Relaxed structures: C2/c SnNb2O6(100) on I-42d CuInSe2(101)

3 cells of SnNb2O6(100) on 2 of CuInSe2(101), with [01-1] along [11-1]; the film is strained by −2.9% and −4.8% in the plane and +3.2% along its normal. The learned potential PET-MAD placed the film on the substrate, for up to three pairs of terminations. DFT then relaxed up to 6 Å on each side of the interface, with the rest of the substrate held and the rest of the film rigid, and the same atoms of each slab alone.

The interface (20 Cu, 20 In, 36 Nb, 108 O, 40 Se and 18 Sn atoms), relaxed in r2SCAN+rVV10:
242
Lattice="-2.893 6.4874 0 -8.6791 -6.4874 0 0 0 67.2" pbc="T T F"
Se -7.294 -0.687 7.509
Se -1.508 -0.687 7.509
Se -9.864 -3.128 8.678
Se -6.971 3.359 8.678
In -8.242 1.174 8.885
In -2.456 1.174 8.885
In -5.763 -1.331 9.452
In -2.87 5.156 9.452
Se -10.252 0.78 10.413
Se -4.465 0.78 10.413
Cu -8.823 -3.772 10.735
Cu -5.93 2.715 10.735
Se -7.387 -1.92 11.447
Se -4.494 4.567 11.447
Cu -8.661 0.029 12.076
Cu -2.875 0.029 12.076
Se -7.245 1.921 12.604
Se -1.458 1.921 12.604
In -5.786 -2.544 13.398
In -2.893 3.944 13.398
Se -9.951 -0.599 14.046
Se -4.165 -0.599 14.046
In -8.679 -5.142 14.693
In -5.786 1.345 14.693
Se -7.233 -3.12 15.497
Se -4.34 3.367 15.497
Cu -8.679 -1.253 15.988
Cu -2.893 -1.253 15.988
Se -7.407 0.691 16.635
Se -1.621 0.691 16.635
Cu -5.786 -3.852 17.282
Cu -2.893 2.635 17.282
Se -10.126 -1.986 17.773
Se -4.34 -1.986 17.773
In -8.679 -6.451 18.577
In -5.786 0.037 18.577
Se -7.058 -4.506 19.225
Se -4.165 1.981 19.225
In -8.679 -2.562 19.872
In -5.786 3.925 19.872
Se -7.233 -0.54 20.676
Se -1.446 -0.54 20.676
Cu -8.679 1.327 21.167
Cu -2.893 1.327 21.167
Se -4.514 -3.216 21.814
Se -1.621 3.271 21.814
Cu -5.786 -1.272 22.461
Cu -2.893 5.216 22.461
Se -10.126 0.595 22.952
Se -4.34 0.595 22.952
In -8.679 -3.87 23.756
In -5.786 2.617 23.756
Se -7.058 -1.926 24.403
Se -4.165 4.561 24.403
In -8.679 0.018 25.051
In -2.893 0.018 25.051
Se -7.233 2.041 25.855
Se -1.446 2.041 25.855
Cu -5.786 -2.58 26.346
Cu -2.893 3.907 26.346
Se -10.3 -0.636 26.993
Se -4.514 -0.636 26.993
Cu -8.668 -5.169 27.634
Cu -5.782 1.305 27.619
Se -7.213 -3.319 28.137
Se -4.355 3.172 28.102
In -8.653 -1.291 28.918
In -2.91 -1.325 28.931
Se -1.366 0.699 29.52
Se -7.042 0.676 29.564
In -5.793 -3.888 30.266
In -3.056 2.589 30.288
Se -10.218 -1.819 30.95
Se -4.388 -1.785 31.044
Cu -8.378 -6.039 31.095
Cu -5.377 0.421 31.204
Cu -8.823 -3.372 31.937
Se -7.011 -4.693 32.364
Se -4.221 1.988 32.468
Cu -5.606 3.849 32.45
Sn -7.387 1.002 34.448
Sn -9.486 -3.26 34.47
Sn -2.57 -1.158 34.55
O -5.593 -3.774 35.196
O -10.534 -1.567 35.197
O -3.721 0.498 35.172
O -7.925 -2.142 35.283
O -1.123 0.106 35.269
O -5.885 2.154 35.358
O -8.183 -4.557 36.286
O -3.926 -1.747 36.279
O -6.252 -0.275 36.305
O -8.733 0.412 36.283
O -2.023 2.6 36.297
O -4.357 4.148 36.272
Nb -6.421 -4.192 36.755
Nb -4.514 0.173 36.776
Nb -2.594 4.484 36.798
Nb -7.938 -1.219 36.864
Nb -1.18 0.989 36.88
Nb -6.031 3.133 36.898
O -6.657 -2.524 37.765
O -9.396 -2.06 37.778
O -2.634 0.105 37.762
O -4.71 1.835 37.777
O -7.462 2.256 37.794
O -2.804 6.155 37.776
O -9.429 -4.629 38.816
O -4.807 -0.767 38.769
O -7.501 -0.315 38.82
O -9.631 1.39 38.783
O -2.886 3.567 38.791
O -5.569 4.019 38.816
Nb -8.157 -6.004 39.732
Nb -9.699 -2.933 39.734
Nb -6.23 -1.685 39.727
Nb -2.95 -0.771 39.732
Nb -7.772 1.376 39.732
Nb -4.305 2.642 39.736
O -5.309 -3.216 40.156
O -7.936 -2.612 40.163
O -10.13 -1.054 40.156
O -1.185 -0.45 40.163
O -3.38 1.109 40.156
O -6.007 1.713 40.163
O -8.238 -5.19 41.429
O -3.591 -1.273 41.433
O -6.31 -0.865 41.429
O -8.413 0.889 41.433
O -1.663 3.052 41.433
O -4.381 3.46 41.429
Sn -6.837 -4.16 42.695
Sn -8.22 -0.857 42.693
Sn -4.909 0.165 42.695
Sn -1.47 1.305 42.693
Sn -6.291 3.468 42.693
Sn -2.98 4.49 42.695
O -8.746 -4.162 43.959
O -4.708 -1.577 43.95
O -6.817 0.163 43.959
O -9.529 0.586 43.95
O -2.779 2.748 43.95
O -4.889 4.488 43.959
O -7.116 -2.415 45.215
O -9.736 -1.799 45.217
O -0.365 -0.252 45.215
O -2.986 0.364 45.217
O -5.187 1.91 45.215
O -7.807 2.526 45.217
Nb -5.353 -2.084 45.646
Nb -10.175 0.078 45.646
Nb -3.425 2.241 45.646
Nb -8.809 -3.336 45.657
Nb -2.058 -1.174 45.657
Nb -6.88 0.989 45.657
O -7.538 -4.72 46.564
O -3.481 -2.111 46.562
O -5.609 -0.395 46.564
O -8.303 0.052 46.562
O -1.552 2.214 46.562
O -3.681 3.93 46.564
O -5.659 -2.968 47.625
O -8.347 -2.519 47.629
O -10.481 -0.805 47.625
O -1.597 -0.356 47.629
O -3.73 1.357 47.625
O -6.419 1.806 47.629
Nb -7.079 -3.9 48.539
Nb -8.608 -0.826 48.548
Nb -5.151 0.425 48.539
Nb -1.858 1.336 48.548
Nb -6.68 3.499 48.548
Nb -3.222 4.75 48.539
O -8.77 -4.833 48.974
O -4.214 -1.112 48.967
O -6.841 -0.508 48.974
O -9.036 1.051 48.967
O -2.285 3.213 48.967
O -4.912 3.817 48.974
O -7.144 -3.086 50.24
O -9.247 -1.332 50.243
O -2.497 0.831 50.243
O -5.215 1.239 50.24
O -7.319 2.993 50.243
O -3.286 5.564 50.24
Sn -9.054 -3.078 51.503
Sn -5.743 -2.056 51.506
Sn -2.304 -0.915 51.503
Sn -10.565 0.106 51.506
Sn -7.125 1.247 51.503
Sn -3.814 2.269 51.506
O -5.542 -3.797 52.761
O -7.651 -2.058 52.77
O -10.363 -1.635 52.761
O -0.901 0.105 52.77
O -3.613 0.527 52.761
O -5.723 2.267 52.77
O -7.95 -4.636 54.025
O -3.82 -1.857 54.028
O -6.021 -0.311 54.025
O -8.641 0.305 54.028
O -1.891 2.468 54.028
O -4.092 4.014 54.025
Nb -6.187 -4.305 54.456
Nb -7.714 -1.232 54.468
Nb -4.259 0.02 54.456
Nb -0.964 0.93 54.468
Nb -5.785 3.093 54.468
Nb -2.33 4.345 54.456
O -6.461 -2.614 55.37
O -9.144 -2.143 55.398
O -11.283 -0.452 55.37
O -2.394 0.019 55.398
O -4.533 1.711 55.37
O -7.215 2.181 55.398
O -4.554 -0.865 56.429
O -9.376 1.298 56.429
O -2.626 3.46 56.429
O -9.23 -4.743 56.453
O -7.301 -0.418 56.453
O -5.373 3.907 56.453
Nb -6.016 -1.711 57.32
Nb -10.838 0.451 57.32
Nb -4.088 2.614 57.32
Nb -9.447 -3.047 57.439
Nb -2.696 -0.885 57.439
Nb -7.518 1.277 57.439
O -5.167 -3.33 57.887
O -7.667 -2.746 57.902
O -9.989 -1.167 57.887
O -0.916 -0.584 57.902
O -3.238 0.995 57.887
O -5.738 1.579 57.902
O -7.965 -5.199 58.941
O -6.037 -0.874 58.941
O -4.108 3.451 58.941
O -3.406 -1.285 59.06
O -8.227 0.878 59.06
O -1.477 3.04 59.06
Sn -6.505 -3.923 59.717
Sn -4.577 0.402 59.717
Sn -2.648 4.727 59.717

The strained slab of C2/c SnNb2O6(100) alone (36 Nb, 108 O and 18 Sn atoms), relaxed in r2SCAN+rVV10:
162
Lattice="-2.893 6.4874 0 -8.6791 -6.4874 0 0 0 38.4" pbc="T T F"
Sn -9.34 -3.305 6.595
Sn -2.591 -1.142 6.594
Sn -7.412 1.02 6.594
O -5.657 -3.764 7.266
O -10.479 -1.602 7.265
O -3.729 0.562 7.266
O -7.862 -2.083 7.409
O -1.112 0.079 7.409
O -5.934 2.242 7.408
O -8.166 -4.523 8.397
O -3.898 -1.725 8.4
O -6.238 -0.198 8.397
O -8.72 0.438 8.399
O -1.97 2.599 8.399
O -4.309 4.126 8.397
Nb -6.403 -4.161 8.87
Nb -4.474 0.163 8.87
Nb -2.545 4.488 8.87
Nb -7.906 -1.183 9
Nb -1.156 0.979 9
Nb -5.978 3.142 9
O -6.615 -2.49 9.873
O -9.36 -2.049 9.882
O -2.61 0.114 9.882
O -4.686 1.835 9.873
O -7.432 2.276 9.882
O -2.757 6.16 9.873
O -9.395 -4.622 10.932
O -4.779 -0.755 10.896
O -7.467 -0.297 10.932
O -9.601 1.408 10.896
O -2.85 3.57 10.896
O -5.538 4.028 10.932
Nb -8.127 -5.995 11.844
Nb -9.67 -2.924 11.846
Nb -6.199 -1.67 11.844
Nb -2.92 -0.762 11.846
Nb -7.742 1.401 11.846
Nb -4.27 2.655 11.844
O -5.275 -3.206 12.269
O -7.902 -2.602 12.276
O -10.097 -1.043 12.269
O -1.152 -0.44 12.276
O -3.347 1.119 12.269
O -5.973 1.723 12.276
O -8.205 -5.179 13.542
O -3.558 -1.263 13.545
O -6.276 -0.855 13.542
O -8.38 0.899 13.545
O -1.629 3.062 13.545
O -4.348 3.47 13.542
Sn -6.804 -4.15 14.808
Sn -8.186 -0.847 14.805
Sn -4.875 0.175 14.808
Sn -1.436 1.316 14.805
Sn -6.258 3.478 14.805
Sn -2.947 4.5 14.808
O -8.713 -4.152 16.072
O -4.674 -1.566 16.063
O -6.784 0.173 16.072
O -9.496 0.596 16.063
O -2.745 2.759 16.063
O -4.855 4.498 16.072
O -7.082 -2.404 17.327
O -9.702 -1.788 17.33
O -0.332 -0.242 17.327
O -2.952 0.374 17.33
O -5.154 1.92 17.327
O -7.774 2.537 17.33
Nb -8.775 -3.326 17.77
Nb -5.32 -2.074 17.759
Nb -2.025 -1.164 17.77
Nb -10.142 0.088 17.759
Nb -6.847 0.999 17.77
Nb -3.391 2.251 17.759
O -7.505 -4.709 18.677
O -3.447 -2.101 18.675
O -5.576 -0.385 18.677
O -8.269 0.062 18.675
O -1.519 2.224 18.675
O -3.647 3.94 18.677
O -5.625 -2.958 19.738
O -8.314 -2.509 19.741
O -10.447 -0.795 19.738
O -1.563 -0.346 19.741
O -3.697 1.367 19.738
O -6.385 1.816 19.741
Nb -7.046 -3.889 20.652
Nb -8.575 -0.816 20.661
Nb -5.117 0.435 20.652
Nb -1.825 1.347 20.661
Nb -6.646 3.509 20.661
Nb -3.189 4.76 20.652
O -8.736 -4.823 21.087
O -4.181 -1.102 21.079
O -6.807 -0.498 21.087
O -9.002 1.061 21.079
O -2.252 3.223 21.079
O -4.879 3.827 21.087
O -7.11 -3.075 22.353
O -9.214 -1.321 22.356
O -2.463 0.841 22.356
O -5.181 1.249 22.353
O -7.285 3.004 22.356
O -3.253 5.574 22.353
Sn -9.021 -3.068 23.616
Sn -5.709 -2.046 23.619
Sn -2.27 -0.905 23.616
Sn -10.531 0.117 23.619
Sn -7.092 1.257 23.616
Sn -3.781 2.279 23.619
O -5.508 -3.787 24.874
O -7.618 -2.048 24.882
O -10.33 -1.625 24.874
O -0.868 0.115 24.882
O -3.58 0.538 24.874
O -5.689 2.277 24.882
O -7.916 -4.625 26.138
O -3.786 -1.847 26.141
O -5.988 -0.3 26.138
O -8.608 0.316 26.141
O -1.857 2.478 26.141
O -4.059 4.025 26.138
Nb -6.154 -4.295 26.569
Nb -7.681 -1.222 26.58
Nb -4.225 0.03 26.569
Nb -0.93 0.94 26.58
Nb -5.752 3.103 26.58
Nb -2.297 4.355 26.569
O -6.428 -2.604 27.483
O -9.111 -2.133 27.511
O -11.249 -0.441 27.483
O -2.36 0.029 27.511
O -4.499 1.721 27.483
O -7.182 2.192 27.511
O -4.521 -0.854 28.542
O -9.343 1.308 28.542
O -2.592 3.471 28.542
O -9.197 -4.732 28.565
O -7.268 -0.408 28.565
O -5.339 3.917 28.565
Nb -5.983 -1.701 29.433
Nb -10.805 0.461 29.433
Nb -4.054 2.624 29.433
Nb -9.413 -3.037 29.552
Nb -2.663 -0.875 29.552
Nb -7.484 1.288 29.552
O -5.134 -3.319 30
O -7.633 -2.736 30.014
O -9.955 -1.157 30
O -0.883 -0.573 30.014
O -3.205 1.006 30
O -5.705 1.589 30.014
O -7.932 -5.188 31.054
O -6.003 -0.863 31.054
O -4.074 3.461 31.054
O -3.372 -1.274 31.173
O -8.194 0.888 31.173
O -1.443 3.05 31.173
Sn -6.472 -3.913 31.83
Sn -4.543 0.412 31.83
Sn -2.615 4.737 31.83

The interface (20 Cu, 20 In, 36 Nb, 108 O, 40 Se and 18 Sn atoms), relaxed in r2SCAN+rVV10:
242
Lattice="-2.893 6.4874 0 -8.6791 -6.4874 0 0 0 67.2" pbc="T T F"
Se -7.071 -4.429 7.535
Se -4.178 2.059 7.535
Cu -8.678 -5.808 8.309
Cu -5.785 0.68 8.309
Cu -8.384 -3.112 8.903
Cu -5.491 3.376 8.903
Se -7.375 -0.758 9.083
Se -1.589 -0.758 9.083
In -8.797 1.386 9.727
In -3.01 1.387 9.727
Se -10.034 -3.203 10.541
Se -7.141 3.284 10.541
In -5.808 -1.179 11.131
In -2.915 5.309 11.131
Se -10.117 0.802 11.933
Se -4.331 0.802 11.933
Cu -8.679 -3.834 12.425
Cu -5.786 2.654 12.425
Se -7.407 -1.889 13.072
Se -4.514 4.598 13.072
Cu -8.679 0.055 13.72
Cu -2.893 0.055 13.72
Se -7.233 1.921 14.211
Se -1.446 1.921 14.211
In -5.786 -2.544 15.014
In -2.893 3.944 15.014
Se -9.951 -0.599 15.662
Se -4.165 -0.599 15.662
In -8.679 -5.142 16.309
In -5.786 1.345 16.309
Se -7.233 -3.12 17.113
Se -4.34 3.367 17.113
Cu -8.679 -1.253 17.604
Cu -2.893 -1.253 17.604
Se -7.407 0.691 18.251
Se -1.621 0.691 18.251
Cu -5.786 -3.852 18.898
Cu -2.893 2.635 18.898
Se -10.126 -1.986 19.39
Se -4.34 -1.986 19.39
In -8.679 -6.451 20.193
In -5.786 0.037 20.193
Se -7.058 -4.506 20.841
Se -4.165 1.981 20.841
In -8.679 -2.562 21.488
In -5.786 3.925 21.488
Se -7.233 -0.54 22.292
Se -1.446 -0.54 22.292
Cu -8.679 1.327 22.783
Cu -2.893 1.327 22.783
Se -4.514 -3.216 23.43
Se -1.621 3.271 23.43
Cu -5.786 -1.272 24.077
Cu -2.893 5.216 24.077
Se -10.126 0.595 24.568
Se -4.34 0.595 24.568
In -8.679 -3.87 25.372
In -5.786 2.617 25.372
Se -7.058 -1.926 26.019
Se -4.165 4.561 26.019
In -8.679 0.018 26.667
In -2.893 0.018 26.667
Se -7.233 2.027 27.473
Se -1.434 2.034 27.475
Cu -5.789 -2.598 27.96
Cu -2.899 3.893 27.975
Se -10.321 -0.623 28.581
Se -4.526 -0.645 28.594
Cu -8.708 -5.164 29.326
Cu -5.936 1.187 29.337
Se -7.251 -3.28 29.745
Se -4.428 3.081 29.652
In -2.921 -1.328 30.54
In -8.661 -1.187 30.52
In -2.446 2.668 31.197
Se -1.171 0.478 31.265
Se -7.141 0.705 31.342
In -5.74 -3.699 31.838
Se -9.947 -2.087 32.564
Se -4.167 -1.872 32.661
Sn -3.781 5.446 34.269
Sn -5.399 1.067 34.411
Sn -7.332 -3.285 34.496
O -8.455 -1.615 35.13
O -1.882 0.66 35.1
O -6.579 2.724 35.148
O -10.857 0.038 35.163
O -3.962 2.381 35.176
O -5.856 -2.094 35.285
O -6.25 -4.543 36.132
O -8.682 -3.902 36.13
O -4.349 -0.098 36.231
O -4.897 4.825 36.246
O -6.86 0.448 36.269
O -2.349 4.131 36.312
Nb -9.278 -2.011 36.726
Nb -2.569 0.206 36.719
Nb -7.393 2.36 36.713
Nb -7.914 -5.557 36.753
Nb -6 -1.118 36.841
Nb -4.064 3.206 36.8
O -4.691 -2.456 37.711
O -7.423 -2.047 37.725
O -9.503 -0.305 37.662
O -0.689 0.157 37.7
O -2.79 1.867 37.709
O -5.504 2.3 37.696
O -7.468 -4.604 38.73
O -9.598 -2.913 38.691
O -2.862 -0.714 38.733
O -7.683 1.443 38.72
O -5.552 -0.272 38.755
O -3.623 4.062 38.76
Nb -7.74 -2.924 39.659
Nb -4.28 -1.646 39.663
Nb -1.002 -0.737 39.668
Nb -9.103 0.514 39.666
Nb -5.824 1.434 39.662
Nb -2.357 2.676 39.66
O -5.983 -2.576 40.094
O -8.178 -1.017 40.087
O -10.804 -0.414 40.094
O -1.427 1.145 40.087
O -4.054 1.749 40.094
O -6.249 3.308 40.087
O -8.389 -3.4 41.363
O -4.357 -0.829 41.36
O -6.46 0.925 41.363
O -9.178 1.334 41.36
O -2.428 3.496 41.36
O -4.532 5.25 41.363
Sn -8.196 -5.146 42.623
Sn -9.706 -1.962 42.626
Sn -6.267 -0.821 42.623
Sn -2.956 0.201 42.626
Sn -7.778 2.364 42.626
Sn -4.338 3.504 42.623
O -6.793 -4.126 43.889
O -9.505 -3.703 43.881
O -2.755 -1.54 43.881
O -4.864 0.199 43.889
O -7.577 0.622 43.881
O -2.936 4.524 43.889
O -5.163 -2.378 45.145
O -7.783 -1.762 45.148
O -9.985 -0.216 45.145
O -1.033 0.4 45.148
O -3.234 1.946 45.145
O -5.854 2.562 45.148
Nb -6.856 -3.3 45.587
Nb -3.401 -2.048 45.576
Nb -8.222 0.114 45.576
Nb -4.927 1.025 45.587
Nb -1.472 2.277 45.576
Nb -2.998 5.35 45.587
O -8.278 -4.237 46.493
O -10.407 -2.521 46.494
O -3.657 -0.359 46.494
O -6.35 0.088 46.493
O -8.478 1.804 46.494
O -4.421 4.413 46.493
O -6.395 -2.483 47.559
O -8.528 -0.769 47.555
O -11.216 -0.32 47.559
O -1.778 1.393 47.555
O -4.466 1.842 47.559
O -6.599 3.556 47.555
Nb -8.584 -5.115 48.479
Nb -9.948 -1.701 48.469
Nb -6.655 -0.79 48.479
Nb -3.198 0.461 48.469
Nb -8.02 2.624 48.469
Nb -4.727 3.535 48.479
O -6.817 -4.797 48.904
O -9.012 -3.238 48.897
O -2.261 -1.076 48.897
O -4.888 -0.472 48.904
O -7.083 1.087 48.897
O -2.959 3.853 48.904
O -5.191 -3.05 50.171
O -7.294 -1.296 50.174
O -10.013 -0.887 50.171
O -0.544 0.867 50.174
O -3.262 1.275 50.171
O -5.366 3.029 50.174
Sn -7.101 -3.042 51.434
Sn -3.79 -2.02 51.436
Sn -8.612 0.143 51.436
Sn -5.173 1.283 51.434
Sn -1.861 2.305 51.436
Sn -3.244 5.608 51.434
O -5.699 -2.022 52.7
O -8.411 -1.599 52.692
O -10.52 0.141 52.7
O -1.66 0.564 52.692
O -3.77 2.303 52.7
O -6.482 2.726 52.692
O -8.617 -3.983 53.959
O -4.068 -0.274 53.956
O -6.689 0.342 53.959
O -8.89 1.888 53.956
O -2.14 4.05 53.956
O -4.76 4.666 53.959
Nb -7.69 -5.521 54.398
Nb -9.056 -2.107 54.387
Nb -5.761 -1.196 54.398
Nb -2.306 0.056 54.387
Nb -7.128 2.218 54.387
Nb -3.833 3.129 54.398
O -4.508 -2.578 55.3
O -7.191 -2.107 55.329
O -9.33 -0.415 55.3
O -0.441 0.055 55.329
O -2.58 1.747 55.3
O -5.263 2.218 55.329
O -7.277 -4.707 56.383
O -9.352 -2.991 56.36
O -2.602 -0.828 56.36
O -5.349 -0.382 56.383
O -7.423 1.334 56.36
O -3.42 3.943 56.383
Nb -4.064 -1.675 57.251
Nb -8.885 0.487 57.251
Nb -2.135 2.65 57.251
Nb -7.494 -3.011 57.37
Nb -5.565 1.314 57.37
Nb -3.636 5.638 57.37
O -5.714 -2.71 57.832
O -8.036 -1.131 57.818
O -10.536 -0.548 57.832
O -1.286 1.032 57.818
O -3.785 1.615 57.832
O -6.107 3.194 57.818
O -4.084 -0.837 58.872
O -8.905 1.325 58.872
O -2.155 3.487 58.872
O -8.203 -3.411 58.991
O -6.275 0.914 58.991
O -4.346 5.239 58.991
Sn -9.374 -1.724 59.648
Sn -2.624 0.438 59.648
Sn -7.446 2.601 59.648
